Relaxed structures from a DFT study of Na on C's site in SiC (P63mc)

They can include metastable forms and reference structures, such as a clean host or a free molecule. Learned potentials proposed many of the starting structures, and made any amorphous part.

A periodic cell (C47NaSi48, charge -3), relaxed in r2SCAN:
96
Lattice="0 0 10.0772 9.2335 5.3309 0 0 10.6619 0" pbc="T T T"
Si 3.054 5.326 0.022
Si 6.138 10.645 0.022
C 1.589 2.678 1.844
C 1.496 7.928 1.815
C 4.668 7.941 1.838
C 7.614 7.994 1.813
C 3.113 10.699 1.845
C 9.211 10.734 1.84
C 4.62 2.668 1.881
C 3.05 5.332 1.898
C 6.116 5.305 1.87
C 6.141 10.638 1.898
C 7.649 13.304 1.871
Na 0.725 11.079 2.336
Si 3.099 1.789 2.5
Si 4.583 4.443 2.503
Si 7.691 4.44 2.482
Si 1.467 4.454 2.53
Si 3.097 7.135 2.525
Si 6.167 7.067 2.483
Si 4.59 9.705 2.531
Si 7.725 9.777 2.523
Si 6.137 12.41 2.503
Si 9.203 12.469 2.484
Si 9.187 7.973 2.773
Si 2.265 9.3 2.775
C 3.06 1.767 4.408
C 4.59 4.429 4.398
C 7.637 4.409 4.426
C 1.542 4.459 4.43
C 3.075 7.069 4.431
C 6.152 7.086 4.396
C 9.217 7.115 4.428
C 1.536 9.755 4.429
C 4.632 9.769 4.43
C 7.66 9.792 4.429
C 6.131 12.423 4.397
C 9.212 12.446 4.396
Si 4.613 2.663 5.031
Si 6.132 5.293 5.027
Si 9.186 5.305 4.991
Si 4.608 7.982 5.028
Si 9.217 10.662 5.029
Si 7.649 13.325 5.027
Si 1.529 2.682 5.056
Si 3.077 5.316 5.056
Si 1.531 7.972 5.058
Si 7.67 8.002 5.056
Si 3.087 10.646 5.057
Si 6.141 10.669 5.055
C 1.522 2.667 6.925
C 4.594 2.653 6.919
C 3.067 5.314 6.939
C 6.125 5.323 6.908
C 9.215 5.322 6.885
C 1.527 7.979 6.924
C 4.606 7.983 6.92
C 7.674 7.997 6.922
C 3.068 10.647 6.926
C 6.134 10.661 6.938
C 9.216 10.66 6.921
C 7.673 13.305 6.908
Si 1.53 0.884 7.543
Si 6.141 3.546 7.528
Si 7.664 6.214 7.519
Si 3.065 8.873 7.541
Si 9.216 8.88 7.541
Si 9.212 14.194 7.521
Si 3.066 3.538 7.569
Si 1.524 6.21 7.558
Si 4.603 6.212 7.561
Si 6.14 8.877 7.558
Si 4.596 11.548 7.568
Si 7.681 11.541 7.561
C 1.535 0.887 9.403
C 6.14 3.545 9.434
C 1.528 6.21 9.434
C 4.59 6.201 9.442
C 7.648 6.212 9.389
C 3.068 8.876 9.44
C 6.141 8.882 9.434
C 9.221 8.883 9.44
C 7.665 11.537 9.443
C 9.203 14.182 9.39
C 3.069 3.551 9.451
C 4.608 11.544 9.45
Si 9.168 5.296 10.043
Si 7.676 7.971 10.049
Si 1.528 2.645 10.059
Si 4.601 2.657 10.075
Si 6.135 5.327 10.069
Si 1.505 7.994 10.05
Si 4.616 7.974 10.066
Si 3.054 10.663 10.06
Si 9.214 10.674 10.067
Si 7.68 13.313 10.07

A periodic cell (C47NaSi48, charge -1), relaxed in r2SCAN:
96
Lattice="0 0 10.0772 9.2335 5.3309 0 0 10.6619 0" pbc="T T T"
Si 0.027 5.329 0.013
Si 3.103 5.332 0.015
Si 4.644 7.994 0.011
Si 7.76 7.958 0.032
Si 6.194 10.641 0.015
Na 8.198 5.521 1.752
C 4.576 13.298 1.841
C 7.717 13.285 1.833
C 1.614 2.76 1.881
C 0.002 5.338 1.897
C 3.067 5.373 1.894
C 6.042 5.361 1.873
C 1.53 8.042 1.876
C 4.619 8.018 1.892
C 7.761 7.95 1.935
C 6.156 10.641 1.895
C 3.095 10.693 1.854
Si 1.432 9.96 2.341
Si 3.084 1.786 2.495
Si 4.582 4.406 2.541
Si 1.555 4.503 2.518
Si 0.007 7.135 2.501
Si 3.068 7.147 2.513
Si 6.139 7.119 2.544
Si 4.609 9.783 2.51
Si 7.706 9.761 2.532
Si 6.131 12.455 2.526
Si 0.212 1.895 2.7
Si 6.899 14.626 2.856
C 1.52 9.799 4.346
C 3.078 1.79 4.399
C 1.547 4.47 4.414
C 4.59 4.458 4.446
C 0.003 7.118 4.404
C 3.087 7.128 4.405
C 6.167 7.12 4.439
C 4.616 9.775 4.402
C 7.699 9.778 4.428
C 6.154 12.405 4.433
C 0.024 1.854 4.536
C 7.671 4.45 4.463
Si 0.012 0.022 5.002
Si 0.007 5.343 5.037
Si 1.546 8.028 4.989
Si 4.62 8.01 5.041
Si 3.066 10.663 4.992
Si 4.623 13.328 5.038
Si 1.573 2.712 5.075
Si 3.071 5.362 5.052
Si 6.137 5.352 5.093
Si 7.703 8.022 5.084
Si 6.155 10.642 5.053
Si 7.694 13.301 5.065
C 1.576 2.69 6.936
C 0.017 5.329 6.928
C 3.092 5.342 6.937
C 1.568 7.993 6.882
C 4.636 7.998 6.931
C 6.177 10.635 6.939
C 0.026 10.652 6.907
C 3.103 10.656 6.887
C 4.634 13.323 6.928
C 7.7 13.304 6.924
C 6.167 5.336 6.967
C 7.711 7.987 6.969
Si 0.026 8.853 7.497
Si 3.093 8.886 7.542
Si 4.644 11.538 7.545
Si 1.587 11.563 7.506
Si 0.025 3.553 7.569
Si 3.107 3.567 7.569
Si 1.555 6.226 7.555
Si 4.626 6.229 7.572
Si 7.738 6.198 7.585
Si 6.178 8.868 7.589
Si 7.711 11.532 7.566
Si 6.173 14.207 7.56
C 0.047 8.785 9.34
C 1.573 6.202 9.448
C 3.106 8.884 9.443
C 4.677 11.531 9.431
C 1.658 11.586 9.37
C 6.176 14.198 9.447
C 0.037 3.548 9.463
C 3.115 3.565 9.45
C 4.64 6.225 9.454
C 7.799 6.153 9.505
C 6.202 8.852 9.481
C 7.723 11.527 9.451
Si 0.269 10.511 9.941
Si 1.582 2.674 10.075
Si 6.159 5.309 10.071
Si 1.565 7.972 10.072
Si 3.138 10.671 10.058
Si 4.63 13.305 10.069
Si 7.728 13.312 10.053

A periodic cell (C47NaSi48, charge -1, atomic moments summing to 0.9 μB), relaxed in r2SCAN:
96
Lattice="0 0 10.0772 9.2335 5.3309 0 0 10.6619 0" pbc="T T T"
Si 3.056 5.319 0.004
Si 6.134 10.65 0.005
C 1.516 7.92 1.83
C 7.614 8.014 1.828
C 1.578 2.679 1.86
C 4.618 2.666 1.882
C 3.065 5.317 1.886
C 6.117 5.314 1.869
C 4.647 7.958 1.855
C 3.11 10.686 1.862
C 6.141 10.659 1.887
C 9.216 10.713 1.852
C 7.66 13.303 1.869
Na 0.733 0.425 2.312
Si 3.101 1.79 2.511
Si 4.597 4.433 2.506
Si 7.684 4.436 2.456
Si 1.498 4.466 2.524
Si 3.1 7.087 2.512
Si 6.16 7.076 2.491
Si 4.624 9.73 2.523
Si 7.695 9.801 2.513
Si 6.138 12.428 2.506
Si 9.208 12.46 2.492
Si 9.183 7.944 2.766
Si 2.233 9.316 2.765
C 3.065 1.77 4.411
C 4.6 4.43 4.401
C 7.658 4.422 4.406
C 1.538 4.453 4.424
C 3.073 7.079 4.417
C 6.15 7.093 4.396
C 9.223 7.127 4.428
C 1.55 9.755 4.429
C 4.623 9.768 4.423
C 7.665 9.785 4.418
C 6.136 12.432 4.401
C 9.218 12.442 4.396
Si 4.609 2.662 5.032
Si 3.077 5.316 5.049
Si 6.138 5.311 5.02
Si 9.199 5.312 4.993
Si 4.611 7.982 5.028
Si 6.141 10.67 5.05
Si 9.218 10.663 5.028
Si 7.668 13.323 5.021
Si 1.543 2.677 5.063
Si 1.528 7.963 5.058
Si 7.66 8.005 5.057
Si 3.089 10.661 5.064
C 1.527 2.663 6.933
C 4.6 2.656 6.921
C 3.065 5.315 6.93
C 6.131 5.319 6.906
C 9.215 5.32 6.885
C 1.528 7.979 6.925
C 4.602 7.984 6.918
C 7.673 7.996 6.924
C 3.069 10.653 6.933
C 6.134 10.66 6.93
C 9.215 10.656 6.918
C 7.671 13.312 6.906
Si 1.518 0.877 7.545
Si 6.141 3.546 7.549
Si 7.667 6.209 7.525
Si 9.21 14.197 7.526
Si 3.068 3.545 7.567
Si 1.526 6.202 7.556
Si 4.601 6.208 7.554
Si 3.066 8.874 7.555
Si 6.134 8.883 7.556
Si 9.218 8.88 7.554
Si 4.603 11.547 7.568
Si 7.676 11.542 7.554
C 1.507 0.87 9.429
C 6.138 3.544 9.445
C 1.526 6.205 9.436
C 4.589 6.204 9.44
C 7.642 6.216 9.397
C 3.064 8.873 9.448
C 6.136 8.882 9.436
C 9.216 8.88 9.448
C 7.667 11.535 9.439
C 9.204 14.172 9.398
C 3.063 3.543 9.451
C 4.598 11.543 9.452
Si 9.142 5.279 10.03
Si 1.519 2.643 10.063
Si 4.597 2.655 10.076
Si 6.127 5.327 10.067
Si 1.512 7.985 10.05
Si 4.612 7.977 10.066
Si 7.67 7.979 10.05
Si 3.048 10.656 10.064
Si 9.213 10.669 10.066
Si 7.676 13.305 10.067

A periodic cell (C47NaSi48, charge +1), relaxed in r2SCAN:
96
Lattice="0 0 10.0772 9.2335 5.3309 0 0 10.6619 0" pbc="T T T"
Si 1.558 2.691 0.016
Si 4.614 2.663 0.009
Si 0.015 5.345 0.023
Si 3.082 5.349 0.029
Si 1.557 8.027 0.017
Si 4.637 8.003 0.022
Si 7.731 7.997 0.015
Si 3.108 10.665 0.016
Si 6.173 10.656 0.029
Na 8.559 4.967 1.292
C 1.58 2.696 1.902
C 0.021 5.337 1.903
C 3.078 5.358 1.906
C 6.14 5.375 1.852
C 7.76 7.936 1.906
C 4.634 8.01 1.902
C 1.522 8.08 1.908
C 6.175 10.646 1.905
C 3.119 10.681 1.902
C 4.596 13.314 1.862
C 7.725 13.29 1.854
Si 3.108 1.794 2.518
Si 4.642 4.418 2.546
Si 1.558 4.473 2.53
Si 0.006 7.124 2.527
Si 3.089 7.136 2.531
Si 6.173 7.103 2.528
Si 4.651 9.773 2.529
Si 7.725 9.767 2.53
Si 6.147 12.471 2.546
Si 0.126 1.791 2.612
Si 1.607 9.873 2.611
Si 6.993 14.698 2.861
C 3.089 1.783 4.418
C 1.541 4.454 4.42
C 4.592 4.457 4.443
C 0.005 7.117 4.426
C 3.085 7.119 4.421
C 6.167 7.107 4.426
C 4.628 9.769 4.42
C 7.708 9.773 4.42
C 6.156 12.409 4.443
C 0.024 1.786 4.483
C 7.683 4.435 4.529
C 1.557 9.789 4.482
Si 1.572 2.693 5.047
Si 4.629 2.672 5.048
Si 0.008 5.335 5.045
Si 1.554 7.99 5.039
Si 4.625 8.001 5.045
Si 7.698 8.012 5.04
Si 3.118 10.675 5.046
Si 0.007 0.003 5.053
Si 3.067 5.347 5.056
Si 6.12 5.343 5.084
Si 6.165 10.644 5.056
Si 7.689 13.29 5.084
C 1.567 2.704 6.922
C 4.629 2.672 6.94
C 0.012 5.334 6.937
C 3.078 5.348 6.945
C 6.126 5.339 6.948
C 1.565 7.987 6.921
C 4.626 8.005 6.937
C 7.7 8.023 6.921
C 3.125 10.666 6.922
C 6.171 10.653 6.945
C 7.687 13.297 6.948
C 0.013 0.007 7.059
Si 1.674 0.966 7.505
Si 7.604 6.284 7.513
Si 0.011 8.773 7.513
Si 0.016 3.566 7.567
Si 3.104 3.584 7.576
Si 6.159 3.555 7.571
Si 1.548 6.218 7.581
Si 4.597 6.24 7.58
Si 3.096 8.892 7.567
Si 6.159 8.893 7.581
Si 7.703 11.523 7.581
Si 4.656 11.558 7.575
Si 0.057 10.694 9.12
C 1.61 0.929 9.411
C 7.696 6.234 9.405
C 0.014 8.879 9.407
C 0.022 3.563 9.461
C 3.09 3.576 9.463
C 6.163 3.557 9.456
C 1.547 6.246 9.476
C 4.614 6.237 9.462
C 3.096 8.899 9.461
C 6.183 8.878 9.475
C 4.641 11.548 9.463
C 7.708 11.539 9.463
Si 6.132 5.334 10.063
Si 7.688 13.307 10.065

A periodic cell (C47NaSi48, charge +3), relaxed in r2SCAN:
96
Lattice="0 0 10.0772 9.2335 5.3309 0 0 10.6619 0" pbc="T T T"
Si 1.539 2.678 0.007
Si 4.612 2.663 0.011
Si 0.011 5.341 0.017
Si 3.078 5.342 0.012
Si 1.554 8.018 0.002
Si 4.631 8.001 0.017
Si 7.721 7.999 0.002
Si 3.089 10.656 0.007
Si 6.165 10.655 0.012
Na 8.789 15.733 1.151
C 1.566 2.674 1.903
C 4.625 2.67 1.901
C 0.008 5.343 1.902
C 6.167 5.332 1.903
C 3.066 5.361 1.894
C 7.733 7.942 1.903
C 4.631 7.998 1.902
C 1.511 8.057 1.904
C 6.173 10.635 1.894
C 3.099 10.681 1.903
C 7.7 13.337 1.903
Si 3.096 1.788 2.541
Si 4.567 4.442 2.535
Si 1.544 4.467 2.534
Si 3.085 7.132 2.535
Si 4.64 9.766 2.534
Si 7.72 9.766 2.535
Si 6.129 12.395 2.535
Si 0.072 1.85 2.646
Si 0.009 7.111 2.553
Si 6.163 7.115 2.553
Si 1.64 9.799 2.646
Si 7.307 4.219 2.795
C 3.085 1.781 4.43
C 4.613 4.444 4.424
C 1.545 4.452 4.419
C 0.006 7.112 4.438
C 3.087 7.114 4.42
C 6.162 7.111 4.438
C 4.628 9.774 4.42
C 7.705 9.778 4.42
C 6.155 12.435 4.423
C 0.013 1.79 4.499
C 7.671 4.429 4.537
C 1.557 9.777 4.5
Si 0.018 0.01 5.075
Si 1.572 2.697 5.058
Si 4.619 2.667 5.059
Si 0.009 5.327 5.056
Si 3.075 5.341 5.053
Si 6.105 5.358 5.088
Si 1.558 7.976 5.056
Si 4.618 8.006 5.056
Si 7.687 8.023 5.056
Si 3.121 10.674 5.058
Si 6.163 10.654 5.052
Si 7.693 13.269 5.088
C 1.563 2.707 6.926
C 4.625 2.67 6.942
C 0.008 5.333 6.944
C 3.084 5.338 6.94
C 6.122 5.33 6.941
C 1.567 7.976 6.926
C 4.623 8.002 6.943
C 7.692 8.031 6.926
C 3.126 10.662 6.926
C 6.166 10.663 6.94
C 7.677 13.298 6.941
C 0.008 0.004 7.046
Si 1.689 0.975 7.502
Si 7.577 6.297 7.504
Si 0.009 8.743 7.505
Si 6.149 3.55 7.572
Si 0.011 3.566 7.571
Si 3.102 3.578 7.579
Si 1.55 6.206 7.578
Si 4.597 6.236 7.582
Si 3.094 8.887 7.571
Si 6.15 8.901 7.578
Si 7.699 11.524 7.582
Si 4.65 11.559 7.579
Si 0.039 0.022 9.02
C 1.583 0.914 9.404
C 7.684 6.229 9.395
C 0.003 8.87 9.395
C 0.012 3.561 9.464
C 3.082 3.563 9.473
C 6.154 3.553 9.461
C 1.545 6.237 9.473
C 4.623 6.226 9.474
C 3.09 8.891 9.464
C 6.174 8.881 9.472
C 4.627 11.549 9.473
C 7.703 11.552 9.475
Si 6.146 5.318 10.058
Si 7.678 13.325 10.058

A periodic cell (C47NaSi48, charge -2, atomic moments summing to 0.5 μB), relaxed in r2SCAN:
96
Lattice="0 0 10.0772 9.2335 5.3309 0 0 10.6619 0" pbc="T T T"
Si 4.596 2.655 0.001
Si 3.051 5.323 0.02
Si 6.134 10.644 0.02
C 1.59 2.678 1.847
C 1.497 7.931 1.816
C 4.668 7.943 1.838
C 7.617 7.995 1.816
C 3.113 10.699 1.847
C 9.213 10.732 1.838
C 4.62 2.668 1.883
C 3.053 5.334 1.898
C 6.114 5.308 1.869
C 6.143 10.64 1.898
C 7.651 13.302 1.87
Na 0.733 11.084 2.329
Si 3.1 1.789 2.499
Si 4.582 4.44 2.503
Si 7.679 4.433 2.453
Si 1.47 4.456 2.529
Si 3.097 7.136 2.522
Si 6.167 7.074 2.479
Si 4.592 9.707 2.529
Si 7.726 9.778 2.521
Si 6.135 12.411 2.503
Si 9.209 12.466 2.479
Si 9.19 7.974 2.775
Si 2.268 9.301 2.776
C 3.064 1.769 4.406
C 4.6 4.429 4.401
C 7.659 4.422 4.404
C 1.544 4.457 4.431
C 3.077 7.071 4.429
C 6.153 7.093 4.391
C 9.221 7.121 4.434
C 1.544 9.757 4.434
C 4.631 9.771 4.431
C 7.662 9.791 4.428
C 6.135 12.432 4.4
C 9.219 12.444 4.391
Si 4.608 2.66 5.027
Si 6.138 5.312 5.014
Si 9.201 5.313 4.996
Si 4.61 7.983 5.024
Si 9.219 10.663 5.024
Si 7.669 13.322 5.014
Si 1.54 2.679 5.059
Si 3.079 5.316 5.054
Si 1.532 7.967 5.053
Si 7.666 8.005 5.053
Si 3.09 10.657 5.059
Si 6.143 10.671 5.053
C 1.528 2.664 6.933
C 4.599 2.656 6.919
C 3.067 5.314 6.935
C 6.13 5.319 6.903
C 9.215 5.321 6.889
C 1.527 7.979 6.924
C 4.605 7.984 6.918
C 7.674 7.995 6.923
C 3.071 10.653 6.933
C 6.135 10.662 6.935
C 9.216 10.658 6.918
C 7.671 13.312 6.902
Si 1.52 0.877 7.546
Si 6.141 3.546 7.546
Si 7.667 6.208 7.525
Si 9.21 14.198 7.525
Si 3.068 3.546 7.57
Si 1.528 6.203 7.558
Si 4.599 6.207 7.556
Si 3.066 8.873 7.555
Si 6.136 8.884 7.558
Si 9.218 8.881 7.555
Si 4.605 11.547 7.57
Si 7.675 11.542 7.556
C 1.507 0.87 9.426
C 6.136 3.543 9.441
C 1.526 6.206 9.433
C 4.588 6.199 9.438
C 7.64 6.211 9.393
C 3.064 8.871 9.446
C 6.137 8.881 9.433
C 9.215 8.881 9.446
C 7.662 11.536 9.438
C 9.198 14.175 9.393
C 3.063 3.544 9.452
C 4.599 11.544 9.452
Si 9.142 5.279 10.037
Si 1.519 2.644 10.066
Si 6.125 5.326 10.068
Si 1.506 7.987 10.053
Si 4.615 7.972 10.067
Si 7.67 7.974 10.053
Si 3.049 10.656 10.067
Si 9.211 10.674 10.067
Si 7.675 13.305 10.068

A periodic cell (C47NaSi48, atomic moments summing to 0.5 μB), relaxed in r2SCAN:
96
Lattice="0 0 10.0772 9.2335 5.3309 0 0 10.6619 0" pbc="T T T"
Si 0.026 5.326 0.007
Si 3.099 5.331 0.005
Si 4.641 7.994 0.006
Si 7.759 7.961 0.025
Si 6.192 10.636 0.001
Na 8.176 5.587 1.701
C 1.622 2.756 1.882
C 6.038 5.334 1.893
C 3.051 5.383 1.886
C 7.758 7.944 1.934
C 1.52 8.043 1.875
C 4.619 8.011 1.891
C 6.156 10.619 1.885
C 3.095 10.702 1.853
C 9.231 10.671 1.894
C 4.613 13.317 1.869
C 7.694 13.282 1.852
Si 1.423 9.968 2.343
Si 3.093 1.791 2.508
Si 4.531 4.438 2.53
Si 1.546 4.499 2.519
Si 0.009 7.13 2.514
Si 3.061 7.156 2.516
Si 7.712 9.75 2.534
Si 4.6 9.775 2.511
Si 6.131 12.385 2.511
Si 6.137 7.12 2.56
Si 0.222 1.885 2.711
Si 6.966 14.654 2.841
C 1.52 9.799 4.345
C 3.08 1.792 4.405
C 1.55 4.47 4.413
C 4.603 4.455 4.432
C 0.004 7.117 4.41
C 3.089 7.128 4.406
C 6.168 7.12 4.447
C 4.618 9.777 4.402
C 7.7 9.779 4.427
C 6.158 12.425 4.415
C 0.026 1.853 4.542
C 7.67 4.445 4.464
Si 0.02 0.024 5.009
Si 0.01 5.341 5.041
Si 1.549 8.029 4.995
Si 4.619 8.012 5.046
Si 6.158 10.649 5.046
Si 3.067 10.663 4.996
Si 4.619 13.327 5.041
Si 1.575 2.714 5.082
Si 3.075 5.361 5.05
Si 6.137 5.357 5.098
Si 7.706 8.023 5.089
Si 7.704 13.296 5.073
C 1.577 2.691 6.941
C 0.018 5.329 6.929
C 3.098 5.339 6.934
C 1.568 7.992 6.885
C 4.636 7.999 6.933
C 0.026 10.65 6.91
C 6.176 10.643 6.933
C 3.102 10.656 6.888
C 4.636 13.323 6.926
C 7.7 13.306 6.926
C 6.17 5.333 6.966
C 7.712 7.988 6.97
Si 0.027 8.85 7.499
Si 3.093 8.887 7.543
Si 4.641 11.54 7.544
Si 1.588 11.564 7.507
Si 0.027 3.554 7.57
Si 3.11 3.564 7.57
Si 1.558 6.224 7.551
Si 4.629 6.229 7.571
Si 7.737 6.2 7.583
Si 6.178 8.871 7.583
Si 7.713 11.533 7.564
Si 6.172 14.205 7.558
C 0.042 8.779 9.345
C 1.572 6.199 9.445
C 3.104 8.882 9.445
C 4.673 11.534 9.436
C 1.653 11.582 9.371
C 6.176 14.197 9.448
C 0.036 3.547 9.464
C 3.117 3.558 9.458
C 4.641 6.222 9.457
C 7.791 6.151 9.502
C 6.2 8.851 9.476
C 7.721 11.53 9.453
Si 0.265 10.506 9.933
Si 7.721 13.313 10.048
Si 1.578 2.67 10.073
Si 6.155 5.301 10.061
Si 1.565 7.969 10.07
Si 3.134 10.668 10.055
Si 4.637 13.308 10.069

A periodic cell (C47NaSi48, charge +2, atomic moments summing to 0.4 μB), relaxed in r2SCAN:
96
Lattice="0 0 10.0772 9.2335 5.3309 0 0 10.6619 0" pbc="T T T"
Si 1.55 2.686 0.009
Si 4.614 2.664 0.007
Si 0.012 5.34 0.017
Si 3.075 5.348 0.016
Si 1.554 8.024 0.009
Si 4.631 8.003 0.016
Si 7.725 7.996 0.008
Si 3.1 10.662 0.009
Si 6.168 10.651 0.016
Na 8.595 4.971 1.258
C 1.579 2.689 1.898
C 4.616 2.665 1.881
C 0.012 5.34 1.899
C 3.06 5.364 1.896
C 6.135 5.351 1.874
C 7.751 7.93 1.902
C 4.631 8.002 1.899
C 1.51 8.079 1.903
C 6.172 10.629 1.896
C 3.117 10.686 1.898
C 7.701 13.299 1.874
Si 3.106 1.794 2.527
Si 4.583 4.444 2.532
Si 1.546 4.47 2.529
Si 0.003 7.121 2.538
Si 3.08 7.141 2.529
Si 6.168 7.104 2.538
Si 4.643 9.766 2.529
Si 7.725 9.758 2.529
Si 6.139 12.409 2.532
Si 0.116 1.797 2.615
Si 1.613 9.864 2.615
Si 7.058 4.075 2.855
C 3.09 1.784 4.42
C 1.544 4.454 4.417
C 4.604 4.453 4.429
C 0.005 7.115 4.429
C 3.084 7.119 4.417
C 6.165 7.109 4.429
C 4.629 9.772 4.417
C 7.707 9.774 4.417
C 6.158 12.423 4.429
C 0.021 1.787 4.485
C 7.68 4.435 4.533
C 1.557 9.787 4.484
Si 1.572 2.694 5.048
Si 4.625 2.67 5.049
Si 0.009 5.332 5.046
Si 1.555 7.989 5.042
Si 4.621 8.003 5.046
Si 7.696 8.014 5.042
Si 3.119 10.676 5.048
Si 0.013 0.007 5.061
Si 3.071 5.347 5.051
Si 6.115 5.353 5.088
Si 6.166 10.648 5.051
Si 7.694 13.282 5.088
C 1.565 2.705 6.921
C 4.626 2.671 6.938
C 0.01 5.333 6.936
C 3.08 5.344 6.939
C 6.125 5.335 6.946
C 1.565 7.985 6.92
C 4.623 8.004 6.936
C 7.697 8.025 6.92
C 3.124 10.665 6.921
C 6.168 10.657 6.939
C 7.683 13.299 6.946
C 0.011 0.007 7.056
Si 1.677 0.968 7.501
Si 7.596 6.287 7.51
Si 0.009 8.765 7.51
Si 0.013 3.566 7.566
Si 3.102 3.58 7.574
Si 6.153 3.552 7.569
Si 1.547 6.214 7.575
Si 4.596 6.239 7.577
Si 3.095 8.89 7.566
Si 6.155 8.894 7.575
Si 7.701 11.523 7.577
Si 4.652 11.558 7.573
Si 0.048 0.028 9.099
C 1.599 0.924 9.405
C 7.686 6.23 9.404
C 0.004 8.873 9.405
C 0.016 3.559 9.46
C 3.087 3.571 9.465
C 6.157 3.555 9.455
C 1.543 6.242 9.47
C 4.615 6.232 9.464
C 3.09 8.897 9.46
C 6.177 8.877 9.47
C 4.636 11.55 9.465
C 7.705 11.543 9.464
Si 6.131 5.325 10.059
Si 7.677 13.31 10.06

A periodic cell (C47NaSi48, charge -3), relaxed in r2SCAN:
96
Lattice="0 0 10.0772 9.2335 5.3309 0 0 10.6619 0" pbc="T T T"
Si 4.624 2.671 0.009
Si 3.088 5.33 0.009
Si 1.542 8.009 -0.001
Si 0.054 1.806 1.727
C 1.647 2.726 1.872
C 0.022 5.327 1.871
C 6.165 5.334 1.879
C 3.099 5.352 1.896
C 1.558 8 1.887
C 4.619 8.011 1.886
C 7.656 8.031 1.897
C 0.013 10.607 1.898
C 3.087 10.679 1.871
C 6.169 10.674 1.886
C 4.647 13.332 1.896
C 7.71 13.319 1.886
Si 4.626 4.446 2.526
Si 1.565 4.455 2.537
Si 0.021 7.101 2.515
Si 3.091 7.123 2.549
Si 6.143 7.12 2.508
Si 1.558 9.778 2.522
Si 4.624 9.792 2.516
Si 7.709 9.785 2.521
Si 6.177 12.439 2.548
Si 3.103 12.452 2.538
Si 7.7 15.085 2.508
Na 8.538 6.703 4.085
C 4.622 4.444 4.418
C 7.656 4.442 4.387
C 1.579 4.477 4.415
C 0.025 7.073 4.384
C 3.099 7.133 4.436
C 6.139 7.072 4.387
C 1.623 9.768 4.378
C 4.602 9.81 4.385
C 7.735 9.846 4.377
C 6.188 12.439 4.436
C 3.128 12.452 4.415
Si 1.49 2.636 5.011
Si 0.036 5.327 5.021
Si 6.146 5.323 5.043
Si 3.095 5.355 5.039
Si 3.094 10.692 5.022
Si 4.647 13.327 5.039
Si 1.516 8.001 5.074
Si 4.661 8.056 5.08
Si 6.152 10.635 5.074
Si 7.769 13.331 5.079
Si 7.083 8.4 5.33
Si 0.045 9.927 5.329
C 1.58 2.687 6.945
C 4.626 2.677 6.928
C 0.01 5.341 6.915
C 3.095 5.329 6.927
C 6.162 5.332 6.923
C 3.094 10.662 6.916
C 0.017 0.031 7.011
C 1.585 7.965 6.968
C 4.59 7.983 6.967
C 7.733 7.991 7.011
C 6.153 10.715 6.967
C 7.672 13.307 6.967
Si 1.565 0.913 7.544
Si 0.036 3.561 7.544
Si 0.014 8.858 7.509
Si 6.142 8.907 7.507
Si 3.097 3.563 7.554
Si 1.564 6.209 7.569
Si 4.616 6.226 7.567
Si 7.707 6.224 7.559
Si 3.085 8.879 7.579
Si 4.623 11.573 7.57
Si 7.696 11.555 7.578
Si 6.164 14.207 7.568
C 0.022 3.602 9.416
C 3.101 3.564 9.448
C 7.668 6.202 9.425
C 0.016 8.886 9.441
C 6.165 8.894 9.44
C 1.594 11.542 9.417
C 1.558 6.223 9.463
C 4.623 6.226 9.462
C 3.092 8.894 9.469
C 4.632 11.561 9.464
C 7.712 11.555 9.467
C 6.167 14.215 9.462
Si 0.015 0.053 10.062
Si 1.524 2.655 10.056
Si 0.018 5.336 10.07
Si 6.16 5.332 10.069
Si 4.641 8.013 10.074
Si 7.749 7.98 10.062
Si 3.094 10.671 10.071
Si 6.171 10.655 10.076
Si 7.722 13.336 10.073

A periodic cell (C47NaSi48, charge -1), relaxed in r2SCAN:
96
Lattice="0 0 10.0772 9.2335 5.3309 0 0 10.6619 0" pbc="T T T"
Si 4.607 2.659 0.001
Si 6.145 5.319 0.003
Si 1.528 7.993 0.01
Si 4.616 7.986 0.012
Si 6.153 10.645 0.014
Si 7.692 13.324 0.008
Si 9.22 7.068 1.656
C 1.597 2.694 1.866
C 3.088 5.338 1.885
C 6.157 5.325 1.888
C 1.533 7.986 1.902
C 4.605 7.987 1.898
C 7.634 8.009 1.9
C 3.068 10.648 1.89
C 6.15 10.65 1.905
C 9.222 10.654 1.893
C 4.625 13.318 1.89
C 7.684 13.311 1.896
C 9.223 15.898 1.879
Si 4.62 4.436 2.513
Si 1.557 4.464 2.497
Si 3.069 7.106 2.531
Si 6.138 7.096 2.528
Si 1.521 9.765 2.53
Si 4.608 9.759 2.528
Si 7.681 9.751 2.529
Si 3.088 12.43 2.511
Si 6.152 12.422 2.532
Si 9.221 12.433 2.527
Si 7.683 15.085 2.526
Na 0.482 2.384 3.911
C 4.628 4.442 4.383
C 1.525 4.488 4.392
C 3.052 7.12 4.426
C 6.08 7.071 4.426
C 7.712 9.683 4.438
C 1.483 9.817 4.427
C 4.601 9.758 4.42
C 3.097 12.393 4.388
C 6.158 12.407 4.427
C 9.213 12.429 4.419
C 7.645 15.069 4.419
Si 6.12 5.299 5.041
Si 3.057 10.658 5.043
Si 4.602 2.682 5.078
Si 3.095 5.306 5.08
Si 9.111 5.333 5.103
Si 1.506 8.003 5.05
Si 4.571 7.994 5.053
Si 6.146 10.631 5.054
Si 9.227 10.65 5.051
Si 7.678 13.3 5.05
Si 7.547 7.9 5.159
Si 2.236 3.055 5.381
C 6.132 5.312 6.925
C 1.523 7.999 6.931
C 4.607 8.001 6.935
C 6.155 10.64 6.936
C 3.077 10.654 6.921
C 9.228 10.659 6.926
C 7.697 13.314 6.931
C 1.498 2.642 7.018
C 9.206 5.314 6.964
C 3.075 5.382 6.97
C 7.657 7.977 6.99
C 4.662 13.293 6.97
Si 3.108 3.568 7.534
Si 1.535 6.227 7.577
Si 4.611 6.232 7.579
Si 7.661 6.189 7.581
Si 3.065 8.878 7.566
Si 6.127 8.886 7.592
Si 9.217 8.886 7.564
Si 1.534 11.53 7.557
Si 4.624 11.537 7.577
Si 7.686 11.542 7.567
Si 6.167 14.197 7.579
Si 9.225 14.194 7.573
C 3.089 3.554 9.44
C 7.648 6.182 9.429
C 9.222 8.921 9.427
C 1.572 11.512 9.422
C 9.229 14.202 9.45
C 1.531 6.217 9.471
C 4.616 6.217 9.468
C 3.075 8.866 9.461
C 6.149 8.876 9.465
C 4.619 11.535 9.471
C 7.681 11.549 9.462
C 6.157 14.207 9.469
Si 1.513 2.644 10.038
Si 3.075 5.318 10.073
Si 9.226 5.351 10.053
Si 7.723 7.961 10.065
Si 3.078 10.643 10.074
Si 9.221 10.662 10.075
